Relaxed surfaces of Mn2SbFeRh4 (Pmmn)

Miller indices refer to the conventional cell with roughly a = 4.3 Å, b = 6.2 Å, c = 8.7 Å. A slab's termination, or an adsorbate's site, needn't be the most stable one. Unless it was free, the lattice is the bulk crystal's, which may come from another functional.

A (100) slab with O added as an adsorbate (4 Fe, 8 Mn, 1 O, 16 Rh and 4 Sb atoms, net moment 52.9 μB), relaxed in RPBE with the first 16 atoms held:
33
Lattice="6.2552 0 0 0 8.832 0 0 0 20.9373" pbc="T T F"
Sb 4.691 1.117 5.699
Mn 1.564 5.484 5.815
Mn 1.564 1.128 5.852
Fe 4.691 5.496 6.009
Rh 3.157 3.345 6.107
Rh 6.226 3.345 6.107
Rh 3.207 7.67 6.059
Rh 6.176 7.67 6.059
Rh 0.004 1.145 8.106
Rh 3.124 1.145 8.106
Fe 1.564 3.339 8.103
Mn 4.691 3.354 8.145
Rh 3.13 5.487 8.126
Rh 6.253 5.487 8.126
Sb 1.564 7.729 8.113
Mn 4.691 7.681 8.157
Sb 4.692 1.122 10.313
Mn 1.558 1.159 10.285
Rh 3.118 3.349 10.342
Rh 0.022 3.356 10.285
Mn 1.57 5.48 10.291
Fe 4.684 5.491 10.316
Rh 0.004 7.708 10.348
Rh 3.135 7.686 10.321
Rh 3.104 5.45 12.324
Rh 6.252 5.555 12.296
Rh 0.038 1.02 12.407
Rh 3.061 1.137 12.355
Fe 1.553 3.317 12.528
Mn 4.671 7.686 12.591
Mn 4.728 3.316 12.65
Sb 1.598 7.683 12.729
O 0.062 2.797 13.581

A (100) slab (4 Fe, 8 Mn, 16 Rh and 4 Sb atoms, net moment 53.3 μB), relaxed in RPBE with the first 16 atoms held:
32
Lattice="6.2552 0 0 0 8.832 0 0 0 20.9373" pbc="T T F"
Sb 4.691 1.117 5.699
Mn 1.564 5.484 5.815
Mn 1.564 1.128 5.852
Fe 4.691 5.496 6.009
Rh 3.157 3.345 6.107
Rh 6.226 3.345 6.107
Rh 3.207 7.67 6.059
Rh 6.176 7.67 6.059
Rh 0.004 1.145 8.106
Rh 3.124 1.145 8.106
Fe 1.564 3.339 8.103
Mn 4.691 3.354 8.145
Rh 3.13 5.487 8.126
Rh 6.253 5.487 8.126
Sb 1.564 7.729 8.113
Mn 4.691 7.681 8.157
Mn 1.563 1.147 10.278
Sb 4.691 1.101 10.324
Rh 0.004 3.343 10.31
Rh 3.124 3.343 10.309
Mn 1.564 5.476 10.293
Fe 4.692 5.49 10.335
Rh 3.133 7.683 10.332
Rh 6.25 7.682 10.333
Rh 0.029 5.482 12.331
Rh 3.095 5.481 12.331
Rh 0.079 1.156 12.377
Rh 3.045 1.158 12.377
Fe 1.564 3.333 12.427
Mn 4.691 3.344 12.62
Mn 4.69 7.699 12.587
Sb 1.563 7.712 12.735
